Relaxed structures from a DFT study of these cases:
- Mg on Ga's site with added H near the interface of amorphous Al2O3 on amorphous InGaZnO4
- Mg on Ga's site near the interface of amorphous Al2O3 on amorphous InGaZnO4

They can include metastable forms and reference structures, such as a clean host or a free molecule. Learned potentials proposed many of the starting structures, and made any amorphous part.

A periodic cell (Al52Ga19In20MgO158Zn20, charge -1), relaxed in r2SCAN:
270
Lattice="11 0 0 0 11 0 0 0 25.6374" pbc="T T T"
O 7.59 9.474 0.225
Ga 8.302 3.746 0.322
O 0.298 9.913 0.251
In 2.575 3.935 0.492
Zn 6.936 0.241 0.668
Zn 3.571 0.521 0.681
O 5.72 7.179 0.674
Ga 5.699 5.289 1.092
O 8.965 5.325 1.102
In 3.581 7.496 1.091
O 1.393 7.706 1.131
In 9.425 9.08 1.072
O 5.862 3.211 1.184
In 10.948 6.134 1.17
O 3.843 5.372 1.304
O 3.087 2.19 1.628
O 9.084 2.655 1.615
O 3.365 9.778 1.571
Zn 10.987 2.88 1.654
O 0.411 0.961 1.753
Zn 1.489 9.624 1.857
O 0.928 4.464 2.182
O 5.816 0.269 2.318
O 9.665 7.519 2.545
O 8.828 10.567 2.498
Ga 5.826 2.09 2.585
O 6.392 5.527 2.881
Zn 8.447 5.795 2.974
Ga 10.401 0.275 3.122
O 4.289 7.666 3.106
Ga 2.85 1.994 3.424
Zn 8.863 2.838 3.528
O 0.433 9.7 3.514
In 4.3 9.846 3.474
O 1.094 6.708 3.723
O 7.182 2.029 3.836
O 4.603 2.637 3.892
Zn 4.999 4.65 4
Ga 1.352 4.857 3.971
Ga 10.759 7.953 3.986
O 2.899 0.307 4.081
In 7.416 10.888 4.175
O 1.638 2.974 4.35
O 9.333 4.525 4.262
In 6.026 7.29 4.323
Zn 2.906 7.1 4.36
O 6.068 9.35 4.404
O 10.109 1.434 4.514
O 3.211 5.151 4.567
O 7.919 6.866 5.033
Zn 1.649 10.162 5.061
O 3.021 8.828 5.184
Ga 5.675 2.357 5.54
O 6.159 4.162 5.548
O 8.79 10.04 5.534
Zn 0.103 2.906 5.654
O 10.651 8.074 5.78
O 0.831 4.86 5.878
O 6.52 0.807 5.951
In 8.267 4.955 5.98
O 5.025 6.801 6.14
In 2.763 3.967 6.36
In 9.782 0.505 6.578
O 4.088 2.242 6.587
Zn 0.279 6.482 6.739
In 8.674 8.215 6.657
O 0.835 10.696 6.738
O 9.682 2.6 7.026
In 3.9 8.274 7.038
Zn 2.7 0.851 7.216
O 1.45 2.464 7.168
Zn 5.62 5.361 7.389
O 9.404 6.246 7.393
O 4.094 10.341 7.467
O 1.753 7.624 7.599
In 6.282 10.797 7.736
O 7.409 4.413 7.807
O 6.985 8.776 7.812
Ga 0.796 9.228 7.896
O 3.96 4.46 7.984
O 8.387 0.382 8.198
In 8.054 2.537 8.52
O 10.074 8.954 8.542
O 6.038 1.874 8.614
Ga 4.359 2.687 8.553
In 0.229 3.008 8.804
Zn 8.525 5.488 9.039
O 3.285 1.161 9.184
O 5.893 6.088 9.243
O 4.178 8.262 9.183
O 1.875 9.703 9.364
O 10.894 1.045 9.457
Ga 3.817 10.132 9.457
O 9.432 3.785 9.642
Zn 2.202 7.457 9.554
In 6.329 8.115 9.71
O 5.686 10.41 9.862
O 1.69 3.81 9.999
Zn 1.574 0.464 10.12
Ga 9.963 7.878 10.101
In 9.277 10.973 10.09
O 8.299 7.039 10.219
O 0.429 6.856 10.346
O 4.555 3.388 10.361
Ga 4.681 5.27 10.356
Zn 6.036 1.338 10.55
O 8 1.57 10.605
O 3.105 6.25 10.719
Ga 2.906 2.94 11.177
O 9.719 9.348 11.264
In 1.271 5.282 11.578
O 2.122 1.372 11.677
In 9.182 2.89 11.723
O 3.406 9.56 11.68
Mg 4.196 7.565 11.826
O 5.987 8.521 11.925
O 5.462 5.917 11.971
Zn 7.474 6.277 11.97
O 5.198 1.254 12.252
O 10.961 3.686 12.264
Zn 5.101 10.328 12.33
O 8.133 4.556 12.405
O 2.878 4.137 12.548
O 10.09 1.059 12.698
Ga 0.908 1.277 13.021
Ga 9.803 8.918 13.073
O 8.331 7.723 13.235
Ga 2.362 9.19 13.227
O 0.568 8.317 13.331
Zn 4.384 4.941 13.358
O 3.228 7.491 13.462
O 0.695 5.606 13.631
Ga 5.926 2.064 13.687
Ga 6.698 8.443 13.711
O 7.789 2.202 13.773
O 1.524 10.763 13.88
O 5.881 3.865 14.024
Al 0.079 4.019 14.047
Al 7.754 4.077 14.057
O 6.295 10.208 14.05
O 0.95 2.501 14.344
Al 0.731 7.034 14.559
O 9.506 9.951 14.558
In 9.315 1.077 14.761
O 9.452 3.852 14.833
O 7.476 5.593 15.041
O 3.172 9.319 15.11
O 5.774 7.633 15.207
O 4.124 5.744 15.276
Al 3.64 7.569 15.252
O 5.33 1.469 15.379
O 10.258 7.259 15.512
Al 1.951 10.468 15.607
Al 6.204 10.945 15.648
O 1.988 6.83 15.744
O 3.076 3.429 15.823
Al 5.821 5.733 15.797
Al 2.465 5.092 16.05
Al 8.711 6.501 15.973
Al 9.867 8.98 16.003
Al 1.417 2.545 16.078
O 0.678 4.287 16.085
O 7.844 0.337 16.212
O 2.244 1.014 16.309
Al 4.605 2.792 16.399
O 8.245 8.234 16.365
O 0.485 9.688 16.365
O 10.526 1.895 16.477
Al 9.829 3.606 16.653
O 5.735 4.144 16.762
O 5.573 9.771 16.791
Al 6.553 8.232 16.911
O 8.072 2.858 17.224
O 8.955 5.194 17.178
O 3.98 7.69 17.275
O 6.638 6.406 17.373
Al 7.283 4.391 17.59
O 2.751 10.197 17.736
Al 7.91 1.195 17.757
O 2.535 5.24 17.833
Al 4.211 9.334 17.818
O 4.303 1.966 17.922
Al 2.646 1.076 18.14
O 1.548 2.604 18.059
Al 1.003 9.61 18.079
Al 2.752 6.906 18.306
O 10.326 3.543 18.491
O 6.5 0.57 18.639
Al 10.89 1.817 18.629
Al 1.167 4.336 18.616
O 1.39 7.972 18.561
O 10.213 9.123 18.585
O 6.775 8.529 18.702
O 0.87 0.233 18.834
O 9.322 0.85 18.76
O 0.133 5.776 18.896
Al 7.22 6.814 19.136
Al 9.469 5.073 19.206
O 7.483 4.766 19.317
O 8.956 6.858 19.349
Al 10.709 7.469 19.279
Al 5.132 1.547 19.46
O 4.573 9.37 19.623
Al 9.49 10.335 19.655
Al 6.397 9.998 19.769
O 3.347 0.929 19.891
O 3.473 6.763 19.93
O 1.891 4.264 20.332
O 5.967 6.415 20.347
O 0.451 1.942 20.449
O 6.006 2.828 20.453
O 8.001 10.2 20.51
Al 0.98 0.226 20.718
Al 4.855 7.789 20.728
Al 6.176 4.649 20.774
O 5.579 0.379 20.87
O 9.784 4.723 20.94
O 2.082 9.784 20.856
Al 3.772 10.507 20.929
Al 2.964 5.497 21.041
O 0.122 7.501 21.011
O 10.448 10.401 21.094
Al 1.314 3.023 21.468
O 6.207 8.797 21.464
O 4.391 4.595 21.628
Al 6.607 1.677 21.814
Al 0.068 5.801 21.807
Al 1.681 8.191 21.773
O 3.626 8.239 22.011
Al 7.601 9.629 22.13
O 1.839 6.289 22.151
O 8.279 2.349 22.251
O 7.205 4.867 22.299
Al 8.889 4.204 22.387
O 1.012 0.49 22.539
O 2.707 2.474 22.497
O 0.448 3.985 22.64
O 3.88 10.943 22.752
Al 4.158 3.392 22.912
Al 10.622 10.256 22.876
O 6.994 0.111 23.007
O 9.067 9.085 22.991
O 5.627 2.423 23.124
O 9.799 5.953 23.089
Al 2.485 0.87 23.308
O 0.781 8.873 23.282
O 5.038 6.431 23.626
Al 4.155 7.899 23.638
Al 6.593 5.754 23.717
Al 5.359 10.821 23.735
Al 9.286 7.472 23.766
Al 8.716 1.728 23.873
O 10.01 0.535 24.195
O 9.323 3.547 24.209
O 7.591 7.161 24.203
Al 0.109 3.934 24.334
O 5.369 9.118 24.258
O 4.067 3.48 24.683
O 2.837 8.034 24.769
O 2.163 0.54 24.969
Al 5.722 2.649 25.021
Al 1.057 8.395 25.018
O 6.7 4.597 25.101
O 5.204 0.813 25.214
O 7.513 1.951 25.18
O 0.999 5.15 25.218
O 10.273 7.67 25.233
Al 6.567 8.215 25.213
O 0.593 2.577 25.353
Al 0.459 0.742 25.517

A periodic cell (Al52Ga19In20MgO158Zn20, charge +1), relaxed in r2SCAN:
270
Lattice="11 0 0 0 11 0 0 0 25.6374" pbc="T T T"
O 7.579 9.48 0.216
O 0.277 9.913 0.239
Ga 8.288 3.74 0.312
In 2.568 3.93 0.496
Zn 6.946 0.253 0.649
Zn 3.555 0.512 0.651
O 5.706 7.182 0.66
In 9.413 9.075 1.048
Ga 5.691 5.293 1.075
O 8.976 5.303 1.103
In 3.57 7.49 1.065
O 1.384 7.709 1.127
O 5.857 3.209 1.176
In 10.951 6.129 1.161
O 3.837 5.367 1.315
O 3.106 2.175 1.62
O 9.065 2.625 1.594
Zn 10.963 2.874 1.629
O 3.362 9.783 1.564
O 0.422 0.96 1.745
Zn 1.485 9.634 1.821
O 0.933 4.432 2.17
O 5.843 0.253 2.331
O 9.657 7.521 2.524
O 8.818 10.574 2.471
Ga 5.8 2.081 2.562
O 6.393 5.516 2.865
Zn 8.458 5.788 2.958
Ga 10.392 0.274 3.091
O 4.303 7.66 3.074
Ga 2.849 1.964 3.403
Zn 8.845 2.818 3.493
O 0.426 9.7 3.481
In 4.306 9.834 3.451
O 1.067 6.669 3.696
O 7.148 2.048 3.838
O 4.594 2.628 3.893
Ga 10.767 7.953 3.943
Zn 4.987 4.641 3.953
Ga 1.334 4.822 3.954
O 2.935 0.302 4.121
In 7.403 10.872 4.123
O 9.38 4.486 4.229
Zn 2.889 7.069 4.256
In 6.044 7.276 4.274
O 1.66 2.943 4.362
O 6.055 9.337 4.431
O 10.105 1.424 4.498
O 3.207 5.131 4.555
O 7.951 6.822 4.96
Zn 1.637 10.143 5.005
O 2.981 8.783 5.119
Ga 5.734 2.34 5.48
O 6.162 4.162 5.529
O 8.797 10.009 5.47
Zn 0.105 2.879 5.64
O 10.698 8.08 5.748
O 6.604 0.818 5.95
O 0.838 4.816 5.866
In 8.32 4.921 5.931
O 5.069 6.76 6.102
In 2.773 3.897 6.292
In 9.787 0.47 6.512
In 8.71 8.168 6.544
O 4.159 2.232 6.605
Zn 0.32 6.462 6.677
O 0.868 10.687 6.707
In 3.876 8.218 6.921
Zn 2.715 0.8 7.136
O 9.74 2.542 7.053
O 1.505 2.426 7.166
Zn 5.695 5.264 7.25
O 9.444 6.224 7.329
O 4.157 10.291 7.362
O 1.757 7.588 7.568
O 7.023 8.696 7.678
In 6.35 10.717 7.663
O 7.482 4.352 7.757
Ga 0.828 9.21 7.836
O 3.948 4.425 7.973
O 8.421 0.335 8.159
Ga 4.396 2.524 8.54
In 8.06 2.477 8.511
O 10.124 8.99 8.536
O 6.069 1.745 8.675
In 0.249 2.937 8.789
Zn 8.656 5.41 8.972
O 3.317 1.02 9.144
O 4.172 8.18 9.059
O 5.837 5.896 9.194
O 1.939 9.63 9.331
Ga 3.893 10.08 9.298
O 10.983 0.997 9.498
Zn 2.196 7.511 9.542
In 6.313 7.909 9.455
O 9.443 3.713 9.648
Ga 4.258 5.149 9.731
O 5.75 10.202 9.817
O 1.665 3.856 9.985
In 9.341 10.922 10.014
O 8.408 7.006 10.092
Ga 10.028 7.908 10.064
Zn 1.646 0.352 10.163
O 4.447 3.356 10.287
O 0.479 6.886 10.373
Zn 6.122 1.061 10.571
O 8.042 1.482 10.606
O 3.135 6.231 10.692
Ga 2.852 2.935 11.153
O 9.755 9.345 11.269
O 6.035 7.265 11.54
In 1.196 5.293 11.591
O 2.102 1.372 11.684
In 9.123 2.872 11.737
Mg 4.042 7.565 11.844
O 3.396 9.525 11.772
Zn 7.932 6.437 11.946
O 5.228 1.198 12.251
O 10.87 3.738 12.271
O 8.068 4.626 12.369
O 2.79 4.145 12.509
O 5.844 8.408 12.472
Zn 4.918 10.344 12.636
O 10.075 1.066 12.76
Ga 0.895 1.289 13.047
Ga 9.85 9.065 13.107
O 8.412 7.827 13.273
Ga 2.31 9.169 13.288
O 0.545 8.354 13.391
O 3.135 7.426 13.502
Ga 5.934 2.088 13.653
O 7.779 2.286 13.744
O 0.634 5.651 13.651
O 5.798 3.909 13.901
Zn 3.951 4.479 13.875
O 1.533 10.794 13.907
Al 7.7 4.162 14.032
Al 0.021 4.059 14.05
Ga 6.876 8.464 14.081
O 6.284 10.222 14.145
O 0.95 2.57 14.321
Al 0.674 7.063 14.617
O 9.475 9.995 14.636
In 9.279 1.116 14.79
O 9.4 3.931 14.844
O 7.413 5.668 15.021
O 3.19 9.341 15.091
Al 3.6 7.582 15.283
O 5.71 7.651 15.339
O 5.311 1.525 15.359
O 4.079 5.776 15.376
O 10.222 7.3 15.609
Al 1.982 10.505 15.64
Al 6.165 0.006 15.727
O 3.089 3.505 15.735
O 1.938 6.87 15.799
Al 5.787 5.798 15.865
Al 8.669 6.523 15.999
Al 1.356 2.569 16.069
O 0.661 4.319 16.095
Al 2.377 5.143 16.134
Al 9.844 9.027 16.111
O 7.812 0.396 16.237
O 2.262 1.084 16.288
O 8.128 8.281 16.266
O 0.501 9.719 16.345
O 10.503 1.942 16.442
Al 4.588 2.818 16.416
Al 9.782 3.638 16.67
O 5.735 4.163 16.733
O 5.536 9.812 16.848
Al 6.488 8.252 16.994
O 8.051 2.889 17.247
O 8.912 5.216 17.186
O 3.942 7.719 17.317
O 6.627 6.414 17.425
Al 7.255 4.415 17.626
O 2.725 10.238 17.68
Al 7.886 1.234 17.793
O 4.279 2.016 17.929
O 2.515 5.254 17.886
Al 4.169 9.363 17.857
O 1.524 2.635 18.045
Al 2.625 1.116 18.14
Al 0.988 9.64 18.057
Al 2.72 6.933 18.354
O 10.301 3.561 18.496
O 10.141 9.139 18.463
O 6.471 0.602 18.645
O 1.361 8.016 18.579
Al 10.872 1.843 18.662
Al 1.135 4.352 18.658
O 6.771 8.545 18.741
O 0.853 0.252 18.818
O 9.313 0.868 18.754
O 0.105 5.798 18.872
Al 9.447 5.095 19.225
Al 7.205 6.825 19.189
O 7.47 4.79 19.346
Al 10.688 7.485 19.269
O 8.942 6.886 19.355
Al 5.108 1.572 19.475
O 4.546 9.388 19.635
Al 9.463 10.337 19.627
Al 6.371 10.02 19.8
O 3.331 0.94 19.874
O 3.445 6.78 19.961
O 0.44 1.952 20.445
O 1.858 4.281 20.354
O 5.94 6.428 20.375
O 5.987 2.846 20.455
O 7.987 10.231 20.508
Al 0.965 0.229 20.709
Al 6.147 4.66 20.805
Al 4.833 7.804 20.753
O 2.072 9.799 20.844
O 5.556 0.399 20.876
O 9.778 4.738 20.941
Al 3.754 10.525 20.941
O 0.112 7.512 20.995
Al 2.943 5.507 21.071
O 10.446 10.371 21.051
Al 1.289 3.028 21.486
O 6.193 8.826 21.457
O 4.367 4.598 21.639
Al 6.598 1.693 21.819
Al 0.055 5.816 21.817
Al 1.667 8.206 21.772
O 3.606 8.268 22.019
Al 7.592 9.647 22.132
O 8.269 2.362 22.243
O 1.817 6.309 22.169
O 7.191 4.876 22.308
Al 8.88 4.221 22.393
O 0.984 0.5 22.52
O 2.685 2.478 22.499
O 0.423 3.995 22.645
O 3.862 10.959 22.753
Al 4.136 3.391 22.92
Al 10.602 10.256 22.856
O 6.982 0.125 23.004
O 9.057 9.093 22.978
O 5.61 2.429 23.123
O 9.776 5.96 23.084
Al 2.457 0.871 23.3
O 0.766 8.885 23.27
O 5.022 6.446 23.611
Al 4.139 7.914 23.64
Al 6.577 5.768 23.72
Al 5.345 10.834 23.732
Al 9.268 7.48 23.76
Al 8.705 1.734 23.862
O 9.995 0.536 24.18
O 9.31 3.553 24.209
O 7.575 7.176 24.197
Al 0.096 3.936 24.339
O 5.353 9.132 24.254
O 4.054 3.481 24.688
O 2.818 8.043 24.763
O 2.14 0.53 24.957
Al 5.709 2.65 25.016
Al 1.038 8.397 25.005
O 6.688 4.609 25.102
O 5.197 0.816 25.217
O 7.499 1.957 25.167
O 0.997 5.148 25.217
O 10.265 7.665 25.221
Al 6.551 8.227 25.206
O 0.582 2.572 25.344
Al 0.439 0.739 25.501

A periodic cell (Al52Ga19In20MgO158Zn20, charge +1), relaxed in r2SCAN:
270
Lattice="11 0 0 0 11 0 0 0 25.6374" pbc="T T T"
O 7.578 9.478 0.224
O 0.285 9.919 0.247
Ga 8.303 3.747 0.304
In 2.58 3.944 0.484
Zn 6.945 0.249 0.671
Zn 3.557 0.528 0.671
O 5.717 7.181 0.668
In 9.416 9.088 1.049
Ga 5.7 5.295 1.08
O 8.978 5.319 1.093
In 3.586 7.504 1.077
O 1.396 7.716 1.135
O 5.859 3.222 1.179
In 10.952 6.143 1.152
O 3.845 5.377 1.321
O 3.1 2.196 1.631
O 9.083 2.653 1.602
Zn 10.984 2.895 1.626
O 3.358 9.804 1.597
O 0.423 0.978 1.743
Zn 1.48 9.638 1.834
O 0.933 4.468 2.173
O 5.839 0.28 2.356
O 9.639 7.539 2.537
O 8.805 10.597 2.468
Ga 5.804 2.111 2.578
O 6.401 5.542 2.878
Zn 8.454 5.807 2.946
Ga 10.376 0.308 3.08
O 4.304 7.684 3.095
Ga 2.846 2.009 3.419
Zn 8.842 2.873 3.493
O 0.405 9.728 3.484
In 4.292 9.866 3.489
O 1.052 6.718 3.711
O 7.156 2.088 3.845
O 4.594 2.678 3.897
Ga 1.345 4.874 3.948
Zn 4.995 4.681 3.973
Ga 10.736 7.987 3.961
In 7.378 10.905 4.119
O 2.93 0.354 4.159
O 9.356 4.538 4.254
Zn 2.869 7.124 4.266
In 6.031 7.303 4.307
O 1.658 3.004 4.366
O 10.107 1.47 4.485
O 6.043 9.363 4.458
O 3.215 5.193 4.568
O 7.926 6.881 5.023
Zn 1.618 10.175 5.001
O 2.969 8.82 5.143
Ga 5.706 2.402 5.501
O 8.755 10.065 5.494
Zn 0.081 2.967 5.622
O 6.16 4.212 5.566
O 10.669 8.145 5.769
O 6.521 0.843 5.921
O 0.837 4.894 5.864
In 8.29 4.972 5.962
O 5.075 6.823 6.176
In 2.76 3.996 6.316
In 9.755 0.56 6.482
O 4.111 2.325 6.601
In 8.672 8.233 6.591
Zn 0.295 6.523 6.684
O 0.829 10.762 6.685
O 9.675 2.654 7.011
In 3.854 8.258 6.974
Zn 2.676 0.888 7.067
O 1.458 2.514 7.148
O 4.103 10.342 7.307
Zn 5.703 5.395 7.369
O 9.44 6.286 7.362
O 1.739 7.656 7.579
In 6.331 10.786 7.655
O 7.432 4.49 7.825
O 7.037 8.769 7.819
Ga 0.788 9.278 7.802
O 3.954 4.522 8.014
O 8.397 0.428 8.124
Ga 4.354 2.619 8.538
In 8.047 2.575 8.511
O 10.085 9.05 8.527
O 6.051 1.901 8.612
In 0.228 3.008 8.777
Zn 8.662 5.486 9.005
O 3.252 1.119 9.08
O 4.138 8.3 9.172
Ga 3.833 10.206 9.21
O 1.883 9.72 9.301
O 5.776 6.073 9.399
O 10.922 1.077 9.491
Zn 2.123 7.598 9.561
O 9.45 3.782 9.657
In 6.344 8.095 9.67
O 5.654 10.433 9.723
Ga 4.217 5.209 9.8
O 1.686 3.854 9.984
Ga 9.995 7.951 10.041
In 9.299 10.951 9.972
Zn 1.598 0.456 10.119
O 8.38 7.031 10.182
O 4.431 3.407 10.324
O 0.409 6.877 10.319
Zn 6.072 1.24 10.517
O 8.016 1.526 10.56
O 3.041 6.293 10.706
Ga 2.854 2.966 11.227
O 9.734 9.379 11.243
In 1.139 5.263 11.534
Mg 4.137 7.712 11.557
O 2.126 1.366 11.688
O 5.964 8.559 11.73
In 9.148 2.801 11.75
O 3.268 9.5 11.805
Zn 8.23 6.33 12.02
O 5.184 1.204 12.195
O 10.951 3.583 12.258
O 8.109 4.546 12.382
Zn 5.028 10.286 12.361
O 2.773 4.209 12.563
O 10.064 1.009 12.726
Ga 0.862 1.35 13.008
O 5.106 6.517 13.027
Ga 9.76 9.039 13.066
O 8.303 7.803 13.221
Ga 2.162 9.387 13.232
O 0.563 8.34 13.305
O 0.378 5.671 13.492
O 3.962 7.394 13.475
Ga 5.918 2.017 13.631
Zn 4.232 4.774 13.573
Ga 6.467 8.192 13.601
O 7.778 2.185 13.696
O 5.861 3.823 13.929
O 6.165 10.019 14.019
O 1.43 10.873 13.984
Al 0.043 4.026 14.062
Al 7.719 4.066 14.051
O 0.983 2.551 14.325
Al 0.615 7.018 14.521
O 9.508 9.959 14.597
In 9.3 1.086 14.784
O 9.411 3.782 14.824
O 3.017 9.165 14.94
O 7.476 5.594 15.022
O 5.315 1.415 15.312
Al 3.729 7.512 15.347
O 4.143 5.689 15.441
O 5.779 7.603 15.35
O 2.023 6.744 15.471
O 10.222 7.249 15.544
Al 6.165 10.862 15.581
Al 1.959 10.43 15.687
O 3.093 3.413 15.796
Al 5.852 5.725 15.86
O 0.67 4.307 16
Al 8.671 6.494 16.038
Al 9.846 8.973 16.041
Al 1.421 2.537 16.058
Al 2.457 5.068 16.057
O 7.79 0.311 16.166
O 2.268 1.016 16.297
Al 4.619 2.745 16.377
O 8.248 8.234 16.423
O 0.47 9.653 16.382
O 10.547 1.885 16.454
Al 9.81 3.573 16.657
O 5.79 4.077 16.727
O 5.529 9.756 16.794
Al 6.562 8.237 16.943
O 8.091 2.799 17.226
O 8.944 5.147 17.179
O 3.896 7.688 17.274
O 6.671 6.371 17.406
Al 7.296 4.319 17.624
O 2.73 10.147 17.617
Al 7.889 1.134 17.74
O 2.472 5.257 17.819
O 4.316 1.941 17.905
Al 4.2 9.316 17.857
O 1.549 2.61 18.031
Al 2.644 1.075 18.126
Al 0.979 9.582 18.095
Al 2.735 6.886 18.369
O 10.329 3.522 18.483
O 6.495 0.528 18.645
Al 10.892 1.794 18.617
O 1.375 7.95 18.577
O 10.204 9.102 18.598
O 9.33 0.802 18.717
Al 1.153 4.319 18.652
O 6.745 8.506 18.724
O 0.902 0.222 18.811
O 0.117 5.755 18.919
Al 9.46 5.045 19.231
Al 7.213 6.789 19.158
O 7.491 4.72 19.34
Al 10.691 7.446 19.303
O 8.945 6.833 19.355
Al 5.13 1.516 19.457
O 4.547 9.343 19.633
Al 9.473 10.314 19.662
Al 6.385 9.975 19.799
O 3.352 0.885 19.857
O 3.482 6.729 19.953
O 1.902 4.244 20.338
O 0.458 1.93 20.426
O 5.965 6.385 20.36
O 5.992 2.799 20.453
O 7.992 10.191 20.522
Al 0.978 0.214 20.712
Al 6.169 4.618 20.79
Al 4.859 7.761 20.754
O 2.069 9.769 20.846
O 5.565 0.353 20.876
Al 3.762 10.482 20.945
O 9.784 4.699 20.956
O 0.109 7.486 21.028
Al 2.965 5.472 21.074
O 10.445 10.396 21.085
Al 1.312 3 21.472
O 6.207 8.781 21.462
O 4.395 4.574 21.643
Al 6.603 1.654 21.816
Al 0.067 5.783 21.825
Al 1.67 8.182 21.782
O 3.619 8.246 22.01
Al 7.598 9.615 22.145
O 8.271 2.335 22.248
O 1.838 6.285 22.16
O 7.197 4.851 22.307
Al 8.875 4.185 22.394
O 1.005 0.492 22.527
O 2.71 2.454 22.489
O 0.465 3.981 22.639
O 3.872 10.932 22.759
Al 4.156 3.367 22.916
Al 10.616 10.253 22.871
O 6.992 0.101 23.013
O 9.071 9.079 22.992
O 5.62 2.392 23.13
O 9.8 5.934 23.105
Al 2.477 0.859 23.305
O 0.781 8.878 23.281
O 5.034 6.442 23.613
Al 4.151 7.91 23.638
Al 6.587 5.758 23.712
Al 5.354 10.828 23.744
Al 9.287 7.462 23.763
Al 8.708 1.716 23.869
O 10.008 0.532 24.192
O 9.323 3.535 24.203
O 7.589 7.164 24.197
Al 0.108 3.941 24.328
O 5.365 9.123 24.257
O 4.069 3.474 24.684
O 2.836 8.048 24.772
O 2.154 0.533 24.966
Al 5.721 2.643 25.022
Al 1.054 8.402 25.014
O 6.7 4.604 25.1
O 5.205 0.808 25.234
O 7.509 1.951 25.18
O 1.005 5.154 25.213
O 10.276 7.669 25.23
Al 6.564 8.217 25.205
O 0.597 2.583 25.344
Al 0.451 0.749 25.503
